Relaxed structures: GaAs/In0.1875Al0.8125P on GaAs0.8P0.2(001)

Each layer is strained to the substrate's lattice, and an alloy is one quasirandom cell.

Bulk GaAs, strained in its (001) plane (GaAs), relaxed in r2SCAN+rVV10:
{"group": "I-4m2", "cell": {"a": 3.965, "c": 5.686}, "sites": [["As", "2d", 0, 0.5, 0.75], ["Ga", "2a", 0, 0, 0]]}

Bulk In0.1875Al0.8125P, strained in its (001) plane (In0.1875Al0.8125P), relaxed in r2SCAN+rVV10:
{"group": "Pmm2", "cell": {"a": 7.931, "b": 7.931, "c": 10.93}, "sites": [["Al", "1b", 0, 0.5, 0.0616], ["Al", "1c", 0.5, 0, 0.063], ["Al", "1c", 0.5, 0, 0.5633], ["Al", "1d", 0.5, 0.5, 0.0628], ["Al", "1d", 0.5, 0.5, 0.5626], ["Al", "4i", 0.2556, 0.2518, 0.8149], ["Al", "4i", 0.2559, 0.2521, 0.3102], ["In", "1a", 0, 0, 0.0624], ["In", "1a", 0, 0, 0.5628], ["In", "1b", 0, 0.5, 0.5626], ["P", "2e", 0.2622, 0, 0.6955], ["P", "2e", 0.2637, 0, 0.1932], ["P", "2f", 0.2514, 0.5, 0.1852], ["P", "2f", 0.2637, 0.5, 0.6934], ["P", "2g", 0, 0.25, 0.4213], ["P", "2g", 0, 0.2622, 0.9296], ["P", "2h", 0.5, 0.25, 0.9417], ["P", "2h", 0.5, 0.2513, 0.4394]]}

A superlattice of the two layers (20 Al, 24 As, 24 Ga, 4 In and 24 P atoms), relaxed in r2SCAN:
96
Lattice="7.9309 0 0 0 7.9309 0 0 0 33.4545" pbc="T T T"
Ga 0 0 0.667
Ga 3.965 0 0.664
Ga 0 3.965 0.677
Ga 3.965 3.965 0.703
As 1.983 0 2.096
As 5.948 0 2.096
As 1.976 3.965 2.113
As 5.954 3.965 2.113
Ga 1.98 1.979 3.528
Ga 5.95 1.979 3.528
Ga 1.98 5.952 3.528
Ga 5.95 5.952 3.528
As 0 1.98 4.954
As 3.965 1.982 4.951
As 3.965 5.949 4.951
As 0 5.95 4.954
Ga 0 0 6.378
Ga 3.965 0 6.377
Ga 0 3.965 6.378
Ga 3.965 3.965 6.377
As 1.982 0 7.799
As 5.949 0 7.799
As 1.983 3.965 7.803
As 5.948 3.965 7.803
Ga 1.981 1.98 9.225
Ga 5.95 1.98 9.225
Ga 1.981 5.951 9.225
Ga 5.95 5.951 9.225
As 3.965 1.974 10.644
As 3.965 5.957 10.644
As 0 1.981 10.653
As 0 5.95 10.653
Ga 3.965 3.965 12.047
Ga 0 0 12.083
Ga 3.965 0 12.084
Ga 0 3.965 12.075
As 1.981 0 13.513
As 5.95 0 13.513
As 1.999 3.965 13.478
As 5.932 3.965 13.478
Ga 1.997 1.998 14.921
Ga 5.934 1.998 14.921
Ga 1.997 5.933 14.921
Ga 5.934 5.932 14.921
As 0 2.081 16.314
As 0 5.85 16.314
As 3.965 1.982 16.374
As 3.965 5.949 16.374
In 0 0 17.842
Al 3.965 0 17.808
Al 0 3.965 17.848
Al 3.965 3.965 17.803
P 2.008 3.965 19.169
P 5.923 3.965 19.169
P 2.104 0 19.253
P 5.827 0 19.253
Al 2.036 1.997 20.536
Al 5.895 1.997 20.536
Al 2.036 5.934 20.536
Al 5.895 5.934 20.536
P 0 1.983 21.745
P 0 5.948 21.745
P 3.965 1.994 21.956
P 3.965 5.937 21.956
In 0 0 23.298
Al 3.965 0 23.306
In 0 3.965 23.298
Al 3.965 3.965 23.299
P 2.094 3.965 24.731
P 5.837 3.965 24.731
P 2.082 0 24.752
P 5.849 0 24.752
Al 2.034 1.996 26.059
Al 5.897 1.996 26.059
Al 2.034 5.935 26.059
Al 5.897 5.935 26.059
P 0 2.079 27.299
P 0 5.852 27.299
P 3.965 1.981 27.462
P 3.965 5.95 27.462
In 0 0 28.747
Al 0 3.965 28.735
Al 3.965 0 28.798
Al 3.965 3.965 28.791
P 1.97 3.965 30.107
P 5.961 3.965 30.107
P 2.069 0 30.204
P 5.862 0 30.204
Al 1.992 2.003 31.476
Al 5.939 2.003 31.476
Al 1.992 5.927 31.476
Al 5.939 5.927 31.476
P 0 1.987 32.788
P 3.965 2.005 32.81
P 0 5.944 32.788
P 3.965 5.926 32.81
